Relaxed structures from a DFT study of Ga(tBu)3 adsorbed on hydroxylated α-Al2O3(0001), with 15.3 bridging OH per nm²

They can include metastable forms and reference structures, such as a clean host or a free molecule. Learned potentials proposed many of the starting structures, and made any amorphous part.

The free adsorbate (C12GaH27), relaxed in r2SCAN+rVV10:
40
C12GaH27
Ga -0.121 -0.173 0
C -0.935 2.305 1.095
C -1.319 0.829 1.275
C -2.797 0.647 0.926
C -1.124 0.451 2.742
H -1.084 2.653 0.07
H -1.558 2.937 1.745
H 0.107 2.497 1.367
H -3.116 -0.394 1.024
H -3.418 1.239 1.614
H -3.031 0.976 -0.086
H -1.75 1.095 3.377
H -0.092 0.578 3.075
H -1.417 -0.582 2.942
C -0.188 -1.189 -2.766
C -0.314 0.12 -1.985
C 0.85 1.047 -2.36
C -1.623 0.794 -2.392
H -0.989 -1.892 -2.521
H -0.257 -0.988 -3.845
H 0.764 -1.691 -2.59
H 0.787 2.015 -1.854
H 1.824 0.609 -2.127
H 0.837 1.249 -3.441
H -1.618 0.991 -3.473
H -2.491 0.165 -2.183
H -1.775 1.752 -1.891
C 2.407 -0.042 1.262
C 1.495 -1.146 0.71
C 2.266 -1.93 -0.349
C 1.126 -2.107 1.842
H 1.928 0.54 2.053
H 2.731 0.654 0.481
H 3.317 -0.486 1.692
H 1.68 -2.758 -0.755
H 3.173 -2.363 0.097
H 2.586 -1.305 -1.185
H 2.034 -2.589 2.232
H 0.462 -2.906 1.501
H 0.642 -1.601 2.678

A slab (Al49C12GaH48O84), relaxed in r2SCAN+rVV10 with the first 35 atoms held:
194
Lattice="12.5758 0 0 -6.2879 10.891 0 0 0 31" pbc="T T F"
Al 0.001 0 5
Al 8.085 1.556 5
Al 3.594 3.112 5
Al -0.897 4.668 5
Al 7.187 6.224 5
Al 2.696 7.78 5
Al -1.796 9.335 5
O 11.002 0.59 5.137
O 1.299 1.069 5.137
O 3.871 1.453 5.137
O 6.511 2.146 5.137
O 9.383 2.625 5.137
O -0.621 3.009 5.137
O 2.019 3.702 5.137
O 4.892 4.181 5.137
O 7.464 4.565 5.137
O -2.472 5.258 5.137
O 0.401 5.737 5.137
O 2.972 6.121 5.137
O 5.612 6.814 5.137
O -4.091 7.293 5.137
O -1.519 7.677 5.137
O 1.121 8.369 5.137
O 3.994 8.848 5.137
O 6.565 9.233 5.137
O -3.37 9.925 5.137
O -0.498 10.404 5.137
O 2.074 10.789 5.137
Al 5.391 1.038 6.002
Al 0.899 2.594 6.002
Al 8.984 4.149 6.002
Al 4.492 5.705 6.002
Al 0.001 7.261 6.002
Al -4.49 8.817 6.002
Al 3.594 10.373 6.002
Al 2.694 0.521 6.281
Al 10.781 2.075 6.281
Al 6.289 3.63 6.28
Al 1.797 5.187 6.282
Al -2.694 6.741 6.28
Al 5.39 8.299 6.281
Al 0.9 9.854 6.28
O 4.274 0.066 7.279
O 6.79 0.558 7.276
O 9.6 0.931 7.278
O -0.215 1.623 7.28
O 2.297 2.116 7.276
O 5.108 2.489 7.277
O 7.87 3.175 7.281
O 10.382 3.672 7.278
O 0.614 4.048 7.278
O 3.379 4.734 7.28
O 5.891 5.226 7.276
O 8.698 5.601 7.279
O -1.117 6.291 7.283
O 1.398 6.783 7.279
O 4.208 7.156 7.279
O 6.97 7.845 7.28
O -3.093 8.339 7.28
O -0.285 8.711 7.279
O 2.48 9.399 7.28
O 4.996 9.892 7.28
O -4.776 10.267 7.281
Al 7.185 6.221 8.144
Al -1.796 9.338 8.142
Al 0 0.003 8.157
Al 8.09 1.55 8.15
Al 3.594 3.111 8.152
Al -0.896 4.666 8.154
Al 2.696 7.777 8.152
Al 5.39 1.041 8.607
Al 0.897 2.599 8.614
Al 8.982 4.144 8.61
Al 4.485 5.704 8.611
Al -0.004 7.263 8.613
Al -4.494 8.819 8.607
Al 3.598 10.369 8.614
O 8.366 0.117 9.464
O 11.195 0.469 9.464
O 1.115 0.963 9.463
O 3.874 1.688 9.452
O 6.7 2.026 9.465
O 9.203 2.516 9.466
O -0.624 3.238 9.461
O 2.205 3.6 9.462
O 4.71 4.077 9.467
O 7.458 4.777 9.46
O -2.293 5.146 9.466
O 0.206 5.638 9.471
O 2.969 6.345 9.465
O 5.793 6.694 9.466
O 8.293 7.185 9.466
O -1.533 7.907 9.469
O 1.304 8.258 9.468
O 3.811 8.739 9.468
O 6.575 9.445 9.478
O -3.196 9.822 9.476
O -0.677 10.296 9.453
Al 2.701 0.557 10.391
Al 10.792 2.065 10.383
Al 6.29 3.609 10.389
Al 1.793 5.19 10.393
Al -2.705 6.742 10.373
Al 5.394 8.292 10.394
Al 0.905 9.85 10.39
Al 0.013 0.002 10.737
Al 8.074 1.566 10.722
Al 3.58 3.15 10.727
Al -0.929 4.699 10.73
Al 7.148 6.197 10.708
Al 2.677 7.798 10.725
Al -1.804 9.376 10.698
O 4.09 0.012 11.586
O 6.939 0.44 11.603
H 4.837 0.633 11.623
O 9.614 1.097 11.574
O -0.409 1.544 11.596
O 2.431 2.035 11.565
H 0.345 2.158 11.589
O 5.115 2.643 11.563
O 7.669 3.086 11.626
O -2.041 3.555 11.618
H 8.428 3.692 11.644
O 0.613 4.229 11.565
O 3.169 4.665 11.631
O 6.032 5.083 11.608
O 8.706 5.779 11.552
O -1.35 6.238 11.621
O 1.542 6.677 11.605
O 4.218 7.326 11.576
O 6.758 7.71 11.629
H 7.599 8.179 11.647
O -3.006 8.29 11.612
O -0.289 8.878 11.565
O 2.273 9.32 11.628
O 5.158 9.776 11.599
H 3.914 5.288 11.66
H -0.593 6.848 11.652
H 3.02 9.942 11.652
O -4.74 10.561 11.677
H -4.311 9.71 11.822
H 7.301 0.164 12.448
H 2.662 1.701 12.434
H -1.64 3.268 12.443
H 6.408 4.814 12.449
H 1.904 6.395 12.448
H 9.763 1.375 12.478
H 5.283 2.87 12.477
H 0.803 4.406 12.486
H 8.909 5.921 12.476
H 4.365 7.583 12.487
H -2.637 8.01 12.456
H -0.13 9.118 12.478
H 5.46 9.553 12.483
H 0.878 2.265 13.536
H -1.994 9.824 13.566
H 6.029 8.211 13.673
H 11.472 0.802 14.087
H 4.088 1.355 14.128
H 8.247 7.434 14.305
C 1.009 2.47 14.595
C -1.893 9.577 14.624
C 5.741 8.466 14.697
H 5.043 9.305 14.693
H 2.056 2.725 14.772
H 0.414 3.367 14.836
H -2.218 8.548 14.79
H -0.822 9.621 14.881
C 11.618 1.08 15.136
H 5.199 7.594 15.097
C 4.208 1.082 15.18
Ga -4.669 10.505 15.221
H 11.06 2.013 15.314
C 7.921 7.521 15.346
H 5.289 1.083 15.392
C 0.523 1.3 15.447
C 6.992 8.72 15.537
C -2.661 10.59 15.472
H 7.389 6.592 15.6
H 11.166 0.313 15.768
H 3.758 1.864 15.795
H -3.768 7.569 15.981
C 0.679 1.67 16.929
C 6.584 8.799 17.016
C -2.446 10.269 16.957
H 1.716 1.904 17.186
H 0.083 2.567 17.151
H -2.772 9.258 17.213
H 5.833 9.574 17.193
H -1.375 10.334 17.2
H 6.141 7.843 17.331
H 3.321 0.077 17.619
H 0.335 0.881 17.604
H -5.146 8.993 17.683

A slab (Al49C12GaH48O84), relaxed in r2SCAN+rVV10 with the first 35 atoms held:
194
Lattice="12.5758 0 0 -6.2879 10.891 0 0 0 31" pbc="T T F"
Al 0.001 0 5
Al 8.085 1.556 5
Al 3.594 3.112 5
Al -0.897 4.668 5
Al 7.187 6.224 5
Al 2.696 7.78 5
Al -1.796 9.335 5
O 11.002 0.59 5.137
O 1.299 1.069 5.137
O 3.871 1.453 5.137
O 6.511 2.146 5.137
O 9.383 2.625 5.137
O -0.621 3.009 5.137
O 2.019 3.702 5.137
O 4.892 4.181 5.137
O 7.464 4.565 5.137
O -2.472 5.258 5.137
O 0.401 5.737 5.137
O 2.972 6.121 5.137
O 5.612 6.814 5.137
O -4.091 7.293 5.137
O -1.519 7.677 5.137
O 1.121 8.369 5.137
O 3.994 8.848 5.137
O 6.565 9.233 5.137
O -3.37 9.925 5.137
O -0.498 10.404 5.137
O 2.074 10.789 5.137
Al 5.391 1.038 6.002
Al 0.899 2.594 6.002
Al 8.984 4.149 6.002
Al 4.492 5.705 6.002
Al 0.001 7.261 6.002
Al -4.49 8.817 6.002
Al 3.594 10.373 6.002
Al 2.696 0.52 6.279
Al 10.779 2.075 6.28
Al 6.289 3.631 6.281
Al 1.797 5.187 6.28
Al -2.694 6.742 6.28
Al 5.39 8.298 6.28
Al 0.899 9.854 6.28
O 4.275 0.066 7.28
O 6.789 0.559 7.277
O 9.598 0.933 7.279
O -0.216 1.622 7.28
O 2.297 2.116 7.277
O 5.106 2.489 7.278
O 7.869 3.177 7.28
O 10.382 3.671 7.277
O 0.615 4.045 7.279
O 3.376 4.733 7.282
O 5.89 5.227 7.278
O 8.699 5.601 7.278
O -1.115 6.29 7.279
O 1.399 6.783 7.278
O 4.208 7.156 7.279
O 6.97 7.845 7.28
O -3.092 8.338 7.277
O -0.283 8.712 7.278
O 2.479 9.4 7.281
O 4.992 9.893 7.277
O -4.775 10.268 7.278
Al -0.898 4.668 8.15
Al -1.795 9.334 8.146
Al -6.288 10.889 8.147
Al 8.086 1.555 8.152
Al 3.595 3.11 8.151
Al 7.188 6.221 8.152
Al 2.696 7.778 8.151
Al 5.389 1.039 8.609
Al 0.894 2.596 8.609
Al 8.98 4.15 8.612
Al 4.489 5.706 8.612
Al -0.002 7.263 8.611
Al -4.495 8.815 8.61
Al 3.59 10.373 8.612
O 8.361 0.121 9.465
O 11.186 0.477 9.465
O 1.114 0.967 9.463
O 3.867 1.678 9.461
O 6.696 2.033 9.466
O 9.197 2.519 9.465
O -0.624 3.233 9.462
O 2.2 3.584 9.475
O 4.704 4.075 9.464
O 7.462 4.789 9.463
O -2.289 5.148 9.465
O 0.213 5.633 9.463
O 2.969 6.345 9.462
O 5.796 6.702 9.467
O 8.298 7.188 9.467
O -1.522 7.9 9.463
O 1.304 8.258 9.468
O 3.807 8.744 9.467
O 6.563 9.456 9.461
O -3.187 9.812 9.463
O -0.682 10.298 9.461
Al 2.694 0.518 10.371
Al 10.78 2.074 10.388
Al 6.291 3.629 10.386
Al 1.795 5.188 10.385
Al -2.694 6.741 10.39
Al 5.391 8.296 10.389
Al 0.901 9.854 10.388
Al 12.554 0.016 10.715
Al 8.066 1.577 10.724
Al 3.574 3.134 10.723
Al -0.922 4.688 10.719
Al 7.164 6.243 10.724
Al 2.672 7.801 10.723
Al -1.815 9.351 10.713
O 6.936 0.446 11.61
H 4.852 0.601 11.603
O 9.608 1.099 11.569
O -0.416 1.541 11.613
H 0.332 2.16 11.625
O 5.119 2.651 11.559
O 7.661 3.098 11.627
O -2.053 3.558 11.597
O 0.623 4.212 11.564
O 3.172 4.663 11.617
O 6.034 5.112 11.602
H 3.92 5.287 11.624
O 8.705 5.771 11.569
O -1.321 6.208 11.627
O 1.544 6.67 11.608
O 4.213 7.322 11.568
O 6.762 7.765 11.629
O -2.943 8.23 11.608
O -0.279 8.883 11.569
O 2.271 9.322 11.628
O 5.144 9.78 11.611
O -4.765 10.443 11.561
O -2.201 10.889 11.599
O 2.477 1.994 11.654
H 8.413 3.715 11.65
H -0.568 6.822 11.653
H 7.517 8.378 11.655
H 3.024 9.937 11.652
H 7.321 0.163 12.443
H 2.983 1.619 12.382
H 1.929 6.398 12.444
H -2.564 7.955 12.446
H 5.534 9.492 12.44
H 9.786 1.34 12.478
H 5.307 2.881 12.469
H -1.715 3.313 12.461
H 0.762 4.485 12.471
H 6.391 4.84 12.451
H 8.87 6.022 12.478
H 4.383 7.565 12.478
H -0.118 9.138 12.478
H -4.625 10.694 12.474
H -0.125 2.851 13.631
H 4.283 4.19 13.626
H -3.039 10.247 13.585
H 5.194 0.824 14.138
H -0.042 0.42 14.216
H 2.132 5.148 14.372
C -3.28 10.119 14.642
C -0.277 3.086 14.686
H 5.33 3.24 14.717
C 4.617 4.066 14.658
H -4.351 9.942 14.752
H -1.36 3.046 14.885
H 0.045 4.112 14.87
H 5.161 4.983 14.932
H -2.771 9.197 14.969
C 5.006 0.574 15.186
C -0.159 0.692 15.269
Ga 2.452 2.122 15.324
C 2.504 5.092 15.4
H -0.756 10.52 15.394
C 3.515 0.405 15.474
H 11.337 0.711 15.476
C 0.445 2.064 15.564
C 3.417 3.882 15.588
H 3.065 6.018 15.595
H 5.47 1.341 15.811
H -6.015 10.792 15.887
H 1.645 5.085 16.074
C 3.327 0.073 16.964
C 0.206 2.411 17.04
C 3.906 3.85 17.042
H 4.63 3.05 17.216
H -2.38 10.065 17.216
H -4.005 10.748 17.208
H -0.872 2.399 17.256
H 0.574 3.408 17.295
H 4.407 4.798 17.287
H 3.672 0.872 17.627
H 0.677 1.695 17.72
H 3.088 3.725 17.76

A slab (Al49C12GaH48O84), relaxed in r2SCAN+rVV10 with the first 35 atoms held:
194
Lattice="12.5758 0 0 -6.2879 10.891 0 0 0 31" pbc="T T F"
Al 0.001 0 5
Al 8.085 1.556 5
Al 3.594 3.112 5
Al -0.897 4.668 5
Al 7.187 6.224 5
Al 2.696 7.78 5
Al -1.796 9.335 5
O 11.002 0.59 5.137
O 1.299 1.069 5.137
O 3.871 1.453 5.137
O 6.511 2.146 5.137
O 9.383 2.625 5.137
O -0.621 3.009 5.137
O 2.019 3.702 5.137
O 4.892 4.181 5.137
O 7.464 4.565 5.137
O -2.472 5.258 5.137
O 0.401 5.737 5.137
O 2.972 6.121 5.137
O 5.612 6.814 5.137
O -4.091 7.293 5.137
O -1.519 7.677 5.137
O 1.121 8.369 5.137
O 3.994 8.848 5.137
O 6.565 9.233 5.137
O -3.37 9.925 5.137
O -0.498 10.404 5.137
O 2.074 10.789 5.137
Al 5.391 1.038 6.002
Al 0.899 2.594 6.002
Al 8.984 4.149 6.002
Al 4.492 5.705 6.002
Al 0.001 7.261 6.002
Al -4.49 8.817 6.002
Al 3.594 10.373 6.002
Al 2.695 0.521 6.28
Al 10.781 2.075 6.28
Al 6.289 3.631 6.28
Al 1.797 5.187 6.281
Al -2.695 6.742 6.28
Al 5.39 8.299 6.28
Al 0.9 9.854 6.28
O 4.275 0.067 7.279
O 6.79 0.558 7.276
O 9.6 0.931 7.277
O -0.217 1.623 7.278
O 2.298 2.117 7.276
O 5.108 2.489 7.278
O 7.87 3.175 7.28
O 10.381 3.672 7.277
O 0.614 4.048 7.277
O 3.377 4.734 7.279
O 5.891 5.226 7.276
O 8.698 5.601 7.279
O -1.117 6.292 7.283
O 1.397 6.783 7.279
O 4.208 7.156 7.279
O 6.97 7.843 7.279
O -3.093 8.339 7.282
O -0.286 8.712 7.281
O 2.48 9.398 7.28
O 4.995 9.892 7.278
O -4.775 10.267 7.279
Al 8.09 1.55 8.149
Al 7.184 6.222 8.147
Al -1.798 9.339 8.147
Al 0.001 0.003 8.155
Al 3.594 3.112 8.152
Al -0.897 4.667 8.153
Al 2.696 7.777 8.152
Al 5.39 1.042 8.607
Al 0.895 2.599 8.612
Al 8.982 4.144 8.61
Al 4.485 5.704 8.611
Al -0.006 7.264 8.613
Al -4.494 8.82 8.608
Al 3.599 10.369 8.612
O 8.366 0.116 9.458
O 11.194 0.467 9.466
O 1.111 0.965 9.454
O 3.874 1.683 9.46
O 6.7 2.026 9.465
O 9.204 2.515 9.464
O -0.624 3.239 9.461
O 2.204 3.599 9.462
O 4.707 4.076 9.464
O 7.458 4.778 9.461
O -2.294 5.148 9.464
O 0.207 5.638 9.469
O 2.967 6.345 9.464
O 5.793 6.693 9.468
O 8.289 7.186 9.469
O -1.531 7.909 9.473
O 1.303 8.258 9.467
O 3.81 8.741 9.471
O 6.568 9.44 9.469
O -3.187 9.826 9.472
O -0.68 10.302 9.462
Al 2.695 0.553 10.388
Al 10.796 2.066 10.385
Al 6.289 3.609 10.386
Al 1.792 5.189 10.392
Al -2.707 6.744 10.372
Al 5.394 8.289 10.395
Al 0.907 9.85 10.382
Al 0.007 0.002 10.73
Al 8.077 1.568 10.719
Al 3.575 3.146 10.726
Al -0.931 4.699 10.727
Al 7.146 6.199 10.715
Al 2.676 7.797 10.725
Al -1.806 9.378 10.711
O 4.088 0 11.637
O 6.949 0.433 11.599
H 4.832 0.627 11.647
O 9.617 1.089 11.564
O -0.413 1.538 11.604
O 2.426 2.032 11.569
H 0.347 2.144 11.639
O 5.112 2.65 11.564
O 7.669 3.085 11.623
O -2.045 3.555 11.613
H 8.429 3.691 11.643
O 0.61 4.23 11.57
O 3.167 4.663 11.629
O 6.032 5.079 11.61
O 8.706 5.78 11.555
O -1.351 6.237 11.616
O 1.541 6.675 11.607
H -0.594 6.847 11.648
O 4.216 7.32 11.573
O -3.02 8.294 11.601
O -0.287 8.877 11.571
O 2.273 9.318 11.628
O 5.175 9.764 11.62
O -4.732 10.545 11.611
H 3.912 5.287 11.659
O 6.746 7.703 11.651
H 7.586 8.176 11.667
H 3.021 9.939 11.652
H -4.306 9.705 11.809
H 7.338 0.157 12.432
H 2.647 1.693 12.438
H -1.646 3.267 12.438
H 6.414 4.804 12.447
H 1.912 6.398 12.447
H 9.79 1.331 12.473
H 5.256 2.935 12.467
H 0.793 4.449 12.483
H 8.911 5.932 12.477
H 4.379 7.583 12.478
H -2.69 8.016 12.461
H -0.111 9.159 12.469
H 5.556 9.519 12.468
H 1.149 0.702 13.573
H 5.923 1.412 13.592
H -1.434 7.934 13.77
H 3.674 2.813 14.071
H -5.011 9.123 14.134
C 1.083 0.93 14.637
H -2.984 7.751 14.634
H 0.392 9.394 14.614
C 6.113 1.579 14.653
H 6.631 2.546 14.745
H 1.47 1.936 14.809
C -1.902 7.847 14.754
H 0.012 0.95 14.89
H 6.816 0.812 14.985
C 4.015 2.821 15.111
H 4.627 3.727 15.243
H -1.535 6.897 15.171
C -5.145 9.411 15.181
Ga -2.489 10.749 15.298
H 6.347 9.465 15.367
C 4.832 1.585 15.485
C -4.502 10.763 15.486
C 0.021 9.134 15.61
H 3.132 2.939 15.743
C -1.501 9.011 15.658
H -4.754 8.605 15.806
H 0.482 8.174 15.883
H 0.402 9.884 16.307
C 1.566 0.212 16.968
C 5.206 1.683 16.97
C -1.905 8.673 17.102
H 0.488 0.219 17.187
H 1.949 1.205 17.22
H 5.774 2.608 17.151
H -2.973 8.467 17.195
H 5.838 0.852 17.294
H -1.37 7.771 17.433
H 4.329 1.712 17.624
H -4.261 10.381 17.648
H -1.653 9.471 17.807

The free adsorbate (C12GaH27), relaxed in r2SCAN+rVV10:
40
C12GaH27
Ga 0 -0.006 -0.195
C -1.479 -1.818 1.399
C -0.904 -1.799 -0.024
C -2.046 -1.95 -1.031
C 0.036 -2.992 -0.184
H -2.186 -1.005 1.575
H -2.018 -2.76 1.574
H -0.695 -1.753 2.16
H -1.689 -1.92 -2.064
H -2.539 -2.923 -0.891
H -2.808 -1.18 -0.916
H -0.514 -3.925 0.005
H 0.874 -2.964 0.516
H 0.445 -3.059 -1.195
C -0.643 2.689 -1.181
C -1.105 1.679 -0.13
C -0.866 2.259 1.27
C -2.604 1.452 -0.311
H -0.778 2.312 -2.199
H -1.238 3.61 -1.099
H 0.404 2.966 -1.061
H -1.215 1.587 2.06
H 0.188 2.479 1.457
H -1.418 3.203 1.385
H -3.141 2.403 -0.181
H -2.845 1.08 -1.309
H -3.015 0.749 0.417
C 2.345 -0.315 1.365
C 2.009 0.114 -0.069
C 2.568 1.516 -0.302
C 2.688 -0.841 -1.052
H 2.001 -1.327 1.59
H 1.914 0.361 2.11
H 3.435 -0.303 1.515
H 2.4 1.859 -1.324
H 3.655 1.512 -0.135
H 2.141 2.258 0.376
H 3.78 -0.78 -0.937
H 2.463 -0.588 -2.092
H 2.402 -1.88 -0.89
